Relaxed structures: Pm-3m ScPd3(110) on Pnma PrScO3(100)

2 cells of ScPd3(110) on 1 of PrScO3(100), with [1-10] along [001]; the film is strained by +1.3% and +0.0% in the plane and −0.3% along its normal. The learned potential PET-MAD placed the film on the substrate, for up to three pairs of terminations. DFT then relaxed up to 6 Å on each side of the interface, with the rest of the substrate held and the rest of the film rigid, and the same atoms of each slab alone.

The interface (42 O, 30 Pd, 14 Pr and 24 Sc atoms), relaxed in r2SCAN+rVV10:
110
Lattice="5.6084 0 0 0 8.0379 0 0 0 48" pbc="T T F"
O 3.661 0.114 7.149
O 3.662 3.905 7.145
O 0.492 2.012 7.762
Pr 2.896 6.031 7.842
Sc 5.443 0.099 8.092
Sc 5.44 3.925 8.091
O 5.229 6.031 8.133
Pr 2.772 2.014 8.202
O 1.619 4.414 9.204
O 1.619 7.642 9.205
O 4.505 0.393 9.817
O 4.503 3.623 9.816
Pr 0.098 6.029 10.618
O 2.242 2.011 10.713
Sc 2.77 0.016 10.92
Sc 2.769 4.005 10.921
O 3.337 6.03 11.054
Pr 5.54 2.01 11.253
O 1.121 4.461 12.114
O 1.121 7.596 12.114
O 3.925 0.442 12.683
O 3.925 3.577 12.683
Pr 2.726 6.028 13.537
O 0.584 2.01 13.637
Sc 0 0 13.85
Sc 0 4.019 13.85
O 5.025 6.028 14.063
Pr 2.883 2.01 14.162
O 1.683 4.461 15.016
O 1.683 7.596 15.016
O 4.488 0.442 15.585
O 4.488 3.577 15.585
Pr 0.079 6.028 16.439
O 2.221 2.01 16.539
Sc 2.804 0 16.752
Sc 2.804 4.019 16.752
O 3.388 6.028 16.965
Pr 5.53 2.01 17.065
O 1.121 4.461 17.919
O 1.121 7.596 17.919
O 3.925 0.442 18.488
O 3.925 3.577 18.488
Pr 2.726 6.028 19.342
O 0.584 2.01 19.441
Sc 0 0 19.654
Sc 0 4.019 19.654
O 5.025 6.028 19.867
Pr 2.883 2.01 19.967
O 1.683 4.461 20.821
O 1.683 7.596 20.821
O 4.484 0.428 21.388
O 4.484 3.59 21.388
O 2.236 2.009 22.33
Pr 0.06 6.028 22.251
Sc 2.809 0.008 22.558
Sc 2.809 4.01 22.558
Pr 5.533 2.009 22.839
O 3.34 6.028 22.77
O 1.102 4.393 23.663
O 1.102 7.663 23.663
O 3.895 0.453 24.337
O 3.895 3.565 24.337
O 0.508 2.009 25.194
Pr 2.74 6.028 25.161
O 5.103 6.028 25.223
Sc 0.032 4.069 25.356
Sc 0.032 7.987 25.357
Pr 2.786 2.009 25.85
O 1.801 4.231 26.472
O 1.802 7.824 26.472
Pd 5.382 2.008 27.301
Pd 4.89 6.027 27.369
Sc 1.339 4.158 28.438
Sc 1.339 7.895 28.438
Pd 4.057 0.09 28.656
Pd 4.057 3.925 28.656
Pd 2.57 2.007 29.811
Pd 2.718 6.027 29.843
Pd 5.476 2.008 29.927
Pd 5.509 6.027 29.916
Pd 1.274 4.021 31.268
Pd 1.273 8.033 31.268
Sc 4.07 0.021 31.357
Sc 4.07 3.995 31.358
Pd 2.659 2.008 32.656
Pd 5.476 2.008 32.684
Pd 2.657 6.027 32.662
Pd 5.471 6.027 32.676
Sc 1.254 4.017 34.067
Pd 4.058 4.017 34.067
Sc 1.254 8.036 34.067
Pd 4.058 8.036 34.067
Pd 2.656 2.008 35.464
Pd 5.46 2.008 35.464
Pd 2.656 6.027 35.464
Pd 5.46 6.027 35.464
Pd 1.276 4.018 36.849
Sc 4.058 4.016 36.842
Pd 1.276 8.037 36.849
Sc 4.058 8.034 36.842
Pd 5.46 2.009 38.194
Pd 5.46 6.028 38.194
Pd 2.642 2.008 38.288
Pd 2.642 6.027 38.288
Pd 4.029 4.018 39.535
Pd 4.029 8.037 39.535
Sc 1.238 4.016 39.596
Sc 1.238 8.035 39.596
Pd 5.435 2.009 40.833
Pd 5.435 6.027 40.833

The strained slab of Pm-3m ScPd3(110) alone (30 Pd and 10 Sc atoms), relaxed in r2SCAN+rVV10:
40
Lattice="5.6084 0 0 0 8.0379 0 0 0 26.88" pbc="T T F"
Pd 5.503 2.003 6.664
Pd 5.5 6.025 6.663
Sc 1.278 4.015 7.942
Pd 4.06 4.014 7.94
Sc 1.279 8.033 7.941
Pd 4.058 8.034 7.94
Pd 2.641 2.005 9.21
Pd 2.642 6.023 9.21
Pd 5.443 2.005 9.293
Pd 5.443 6.024 9.293
Pd 1.265 4.014 10.646
Pd 1.265 8.033 10.646
Sc 4.06 4.014 10.694
Sc 4.06 8.033 10.694
Pd 2.653 2.005 12.029
Pd 5.465 2.005 12.043
Pd 2.653 6.023 12.029
Pd 5.465 6.024 12.043
Sc 1.251 4.014 13.429
Pd 4.055 4.014 13.429
Sc 1.251 8.033 13.429
Pd 4.055 8.033 13.429
Pd 2.653 2.004 14.826
Pd 5.457 2.004 14.826
Pd 2.653 6.023 14.826
Pd 5.457 6.023 14.826
Pd 1.273 4.014 16.211
Sc 4.056 4.012 16.204
Pd 1.273 8.034 16.211
Sc 4.056 8.031 16.204
Pd 5.458 2.006 17.555
Pd 5.458 6.024 17.555
Pd 2.64 2.005 17.65
Pd 2.64 6.024 17.65
Pd 4.027 4.014 18.897
Pd 4.027 8.033 18.897
Sc 1.235 4.013 18.958
Sc 1.235 8.032 18.958
Pd 5.432 2.005 20.195
Pd 5.432 6.024 20.195

The interface (42 O, 30 Pd, 14 Pr and 24 Sc atoms), relaxed in r2SCAN+rVV10:
110
Lattice="5.6084 0 0 0 8.0379 0 0 0 48" pbc="T T F"
O 3.661 0.114 7.284
O 3.662 3.905 7.28
O 0.492 2.012 7.897
Pr 2.896 6.031 7.977
Sc 5.443 0.099 8.227
Sc 5.44 3.925 8.226
Pr 2.772 2.014 8.337
O 5.229 6.031 8.268
O 1.619 4.414 9.339
O 1.619 7.642 9.34
O 4.505 0.393 9.953
O 4.503 3.623 9.951
O 2.242 2.011 10.848
Pr 0.098 6.029 10.753
Sc 2.77 0.016 11.055
Sc 2.769 4.005 11.056
O 3.337 6.03 11.189
Pr 5.54 2.01 11.388
O 1.121 4.461 12.249
O 1.121 7.596 12.249
O 3.925 0.442 12.818
O 3.925 3.577 12.818
Pr 2.726 6.028 13.672
O 0.584 2.01 13.772
Sc 0 0 13.985
Sc 0 4.019 13.985
O 5.025 6.028 14.198
Pr 2.883 2.01 14.297
O 1.683 4.461 15.151
O 1.683 7.596 15.151
O 4.488 0.442 15.72
O 4.488 3.577 15.72
Pr 0.079 6.028 16.575
O 2.221 2.01 16.674
Sc 2.804 0 16.887
Sc 2.804 4.019 16.887
O 3.388 6.028 17.1
Pr 5.53 2.01 17.2
O 1.121 4.461 18.053
O 1.121 7.596 18.053
O 3.925 0.442 18.623
O 3.925 3.577 18.623
Pr 2.726 6.028 19.477
O 0.584 2.01 19.576
Sc 0 0 19.789
Sc 0 4.019 19.789
O 5.025 6.028 20.002
Pr 2.883 2.01 20.102
O 1.683 4.461 20.956
O 1.683 7.596 20.956
O 4.479 0.426 21.52
O 4.479 3.592 21.52
Pr 0.056 6.028 22.385
O 2.241 2.009 22.48
Sc 2.804 0.004 22.687
Sc 2.803 4.014 22.687
O 3.34 6.028 22.906
Pr 5.535 2.009 22.989
O 1.09 4.4 23.8
O 1.089 7.656 23.8
O 3.901 0.433 24.462
O 3.901 3.585 24.462
O 0.489 2.009 25.332
Pr 2.792 6.027 25.289
Sc 0.03 4.076 25.507
O 5.085 6.028 25.51
Sc 0.03 7.979 25.507
Pr 2.765 2.008 25.901
O 1.817 4.218 26.537
O 1.817 7.836 26.537
Pd 4.412 4.042 28.336
Pd 4.413 8.007 28.336
Sc 1.574 4.122 28.492
Sc 1.574 7.928 28.492
Pd 2.975 2.005 29.511
Pd 0.171 2.005 29.579
Pd 0.16 6.024 29.705
Pd 3.02 6.024 29.69
Pd 1.591 0.018 31.126
Pd 1.592 3.992 31.125
Sc 4.397 0.032 31.159
Sc 4.397 3.978 31.159
Pd 0.184 2.005 32.463
Pd 2.992 2.005 32.451
Pd 0.181 6.024 32.479
Pd 2.984 6.024 32.471
Sc 1.584 4.014 33.873
Pd 4.388 4.014 33.873
Sc 1.584 8.033 33.873
Pd 4.388 8.033 33.873
Pd 0.182 2.005 35.27
Pd 2.986 2.005 35.27
Pd 0.182 6.024 35.27
Pd 2.986 6.024 35.27
Pd 1.583 4.016 36.635
Pd 1.583 8.034 36.635
Sc 4.39 4.014 36.663
Sc 4.39 8.033 36.663
Pd 0.186 2.007 38.005
Pd 2.985 2.006 38.007
Pd 0.186 6.026 38.005
Pd 2.985 6.025 38.007
Pd 4.389 4.016 39.389
Pd 4.389 8.035 39.389
Sc 1.587 4.015 39.453
Sc 1.587 8.034 39.453
Pd 0.198 2.005 40.708
Pd 2.97 2.004 40.71
Pd 0.198 6.024 40.708
Pd 2.97 6.023 40.71

The strained slab of Pm-3m ScPd3(110) alone (30 Pd and 10 Sc atoms), relaxed in r2SCAN+rVV10:
40
Lattice="5.6084 0 0 0 8.0379 0 0 0 25.6" pbc="T T F"
Pd 4.346 4.011 6.659
Pd 4.346 8.03 6.659
Sc 1.542 4.011 6.75
Sc 1.542 8.03 6.75
Pd 0.15 2.001 7.855
Pd 2.934 2.001 7.856
Pd 0.15 6.02 7.855
Pd 2.934 6.02 7.856
Pd 1.541 4.011 9.325
Pd 1.541 8.029 9.325
Sc 4.346 4.01 9.364
Sc 4.346 8.029 9.364
Pd 0.141 2.001 10.702
Pd 2.941 2.001 10.702
Pd 0.141 6.02 10.702
Pd 2.941 6.02 10.702
Sc 1.54 4.01 12.1
Pd 4.345 4.01 12.1
Sc 1.54 8.029 12.1
Pd 4.345 8.029 12.1
Pd 0.138 2.001 13.497
Pd 2.943 2.001 13.497
Pd 0.138 6.02 13.497
Pd 2.943 6.02 13.497
Pd 1.54 4.011 14.863
Sc 4.346 4.01 14.891
Pd 1.54 8.03 14.863
Sc 4.346 8.029 14.891
Pd 0.142 2.002 16.233
Pd 2.941 2.002 16.234
Pd 0.142 6.021 16.233
Pd 2.941 6.021 16.234
Pd 4.346 4.012 17.617
Pd 4.346 8.031 17.617
Sc 1.544 4.011 17.68
Sc 1.544 8.029 17.68
Pd 0.154 2.001 18.935
Pd 2.926 2 18.938
Pd 0.154 6.02 18.935
Pd 2.926 6.019 18.938

The interface (42 O, 30 Pd, 14 Pr and 24 Sc atoms), relaxed in r2SCAN+rVV10:
110
Lattice="5.6084 0 0 0 8.0379 0 0 0 48" pbc="T T F"
O 3.661 0.114 7.312
O 3.662 3.905 7.309
O 0.492 2.012 7.926
Pr 2.896 6.031 8.005
Sc 5.443 0.099 8.256
Sc 5.44 3.925 8.254
O 5.229 6.031 8.296
Pr 2.772 2.014 8.365
O 1.619 4.414 9.368
O 1.619 7.642 9.369
O 4.505 0.393 9.981
O 4.503 3.623 9.98
Pr 0.098 6.029 10.782
O 2.242 2.011 10.876
Sc 2.77 0.016 11.084
Sc 2.769 4.005 11.084
O 3.337 6.03 11.217
Pr 5.54 2.01 11.417
O 1.121 4.461 12.277
O 1.121 7.596 12.277
O 3.925 0.442 12.847
O 3.925 3.577 12.847
Pr 2.726 6.028 13.701
O 0.584 2.01 13.8
Sc 0 0 14.013
Sc 0 4.019 14.013
O 5.025 6.028 14.226
Pr 2.883 2.01 14.326
O 1.683 4.461 15.18
O 1.683 7.596 15.18
O 4.488 0.442 15.749
O 4.488 3.577 15.749
Pr 0.079 6.028 16.603
O 2.221 2.01 16.702
Sc 2.804 0 16.916
Sc 2.804 4.019 16.916
O 3.388 6.028 17.128
Pr 5.53 2.01 17.228
O 1.121 4.461 18.082
O 1.121 7.596 18.082
O 3.925 0.442 18.651
O 3.925 3.577 18.651
Pr 2.726 6.028 19.505
O 0.584 2.01 19.605
Sc 0 0 19.818
Sc 0 4.019 19.818
O 5.025 6.028 20.031
Pr 2.883 2.01 20.13
O 1.683 4.461 20.984
O 1.683 7.596 20.984
O 4.476 0.434 21.544
O 4.476 3.584 21.544
Pr 0.074 6.029 22.385
O 2.236 2.01 22.525
Sc 2.813 0.011 22.723
Sc 2.813 4.008 22.723
O 3.369 6.028 22.929
Pr 5.516 2.009 23.049
O 1.093 4.426 23.834
O 1.093 7.631 23.834
O 3.948 0.447 24.474
O 3.948 3.572 24.474
Pr 2.815 6.029 25.298
O 0.495 2.01 25.422
Sc 0.079 4.084 25.564
Sc 0.079 7.973 25.565
O 5.079 6.028 25.753
Pr 2.786 2.009 25.971
O 1.908 4.211 26.458
O 1.907 7.846 26.458
Pd 4.358 4.007 28.349
Pd 4.359 0.035 28.351
Pd 1.561 4.069 28.465
Pd 1.562 8.007 28.464
Sc 0.151 2.021 29.679
Pd 2.967 2.02 29.706
Sc 0.152 6.039 29.728
Pd 3.001 6.039 29.75
Pd 1.544 0.022 31.107
Pd 4.355 0.021 31.101
Pd 1.544 4.02 31.108
Pd 4.356 4.02 31.1
Pd 0.157 2.021 32.48
Sc 2.971 2.021 32.502
Pd 0.16 6.04 32.478
Sc 2.97 6.04 32.496
Pd 1.563 0.011 33.864
Pd 4.367 0.011 33.864
Pd 1.563 4.03 33.864
Pd 4.367 4.03 33.864
Sc 0.161 2.021 35.261
Pd 2.965 2.021 35.261
Sc 0.161 6.04 35.261
Pd 2.965 6.04 35.261
Pd 1.568 0.012 36.644
Pd 4.367 0.011 36.645
Pd 1.568 4.031 36.644
Pd 4.367 4.03 36.645
Pd 0.161 2.022 38.032
Sc 2.966 2.02 38.018
Pd 0.161 6.041 38.032
Sc 2.966 6.039 38.018
Pd 1.553 0.012 39.491
Pd 4.379 0.014 39.493
Pd 1.553 4.031 39.491
Pd 4.379 4.032 39.493
Sc 0.165 2.024 40.626
Sc 0.165 6.043 40.626
Pd 2.967 2.022 40.7
Pd 2.967 6.041 40.7

The strained slab of Pm-3m ScPd3(110) alone (30 Pd and 10 Sc atoms), relaxed in r2SCAN+rVV10:
40
Lattice="5.6084 0 0 0 8.0379 0 0 0 25.6" pbc="T T F"
Pd 1.538 0.012 6.674
Pd 4.381 0.012 6.674
Pd 1.538 4.031 6.674
Pd 4.381 4.031 6.674
Sc 0.156 2.021 7.94
Sc 0.156 6.04 7.94
Pd 2.96 2.022 7.973
Pd 2.96 6.041 7.973
Pd 1.556 0.012 9.357
Pd 4.364 0.012 9.357
Pd 1.556 4.031 9.357
Pd 4.364 4.031 9.357
Pd 0.156 2.022 10.735
Sc 2.96 2.021 10.718
Pd 0.156 6.041 10.735
Sc 2.96 6.04 10.718
Pd 1.558 0.012 12.102
Pd 4.362 0.012 12.102
Pd 1.558 4.031 12.102
Pd 4.362 4.031 12.102
Sc 0.156 2.022 13.499
Pd 2.96 2.022 13.499
Sc 0.156 6.041 13.499
Pd 2.96 6.041 13.499
Pd 1.563 0.013 14.883
Pd 4.362 0.013 14.883
Pd 1.563 4.032 14.883
Pd 4.362 4.032 14.883
Pd 0.156 2.023 16.27
Sc 2.961 2.021 16.256
Pd 0.156 6.042 16.27
Sc 2.961 6.04 16.256
Pd 1.548 0.013 17.729
Pd 4.374 0.015 17.731
Pd 1.548 4.032 17.729
Pd 4.374 4.034 17.731
Sc 0.16 2.026 18.864
Pd 2.962 2.024 18.938
Sc 0.16 6.044 18.864
Pd 2.962 6.043 18.938
